Relaxed surfaces of Ba8Ta7O24 (P3m1)

Miller indices refer to the conventional cell with roughly a = 5.9 Å, c = 19.2 Å. A slab's termination, or an adsorbate's site, needn't be the most stable one. Unless it was free, the lattice is the bulk crystal's, which may come from another functional.

A (0001) slab (8 Ba, 24 O and 7 Ta atoms), relaxed in r2SCAN with the first 19 atoms held:
39
Lattice="5.8506 0 0 -2.9253 5.0667 0 0 0 32.996" pbc="T T F"
Ba 2.925 1.689 12.749
O 0 1.701 12.823
O -1.452 4.216 12.823
O 1.452 4.216 12.823
Ta 0 0 13.947
O 1.436 0.829 15.105
O 4.414 0.829 15.105
O 2.925 3.408 15.105
Ba 0 3.378 15.336
Ta 2.925 1.689 16.217
Ba 0 0 17.517
O 2.925 0.054 17.499
O 1.509 2.506 17.499
O 4.341 2.506 17.499
Ta 2.925 1.689 18.766
Ba 0 3.378 19.718
O 1.426 0.823 19.829
O 4.424 0.823 19.829
O 2.925 3.42 19.829
Ba 0 3.378 7.965
O 1.514 0.874 8.228
O 4.337 0.874 8.228
O 2.925 3.319 8.228
Ta 2.925 1.689 9.084
Ba 0 0 10.194
O -1.429 2.553 10.541
O 1.429 2.553 10.541
O 0 5.028 10.541
Ta 0 3.378 11.607
Ta 0 0 21.08
O 0 1.653 22.107
O -1.494 4.24 22.107
O 1.494 4.24 22.107
Ba 2.925 1.689 22.436
Ta 0 3.378 23.553
O -1.412 2.563 24.411
O 1.412 2.563 24.411
O 0 5.008 24.411
Ba 0 0 24.695
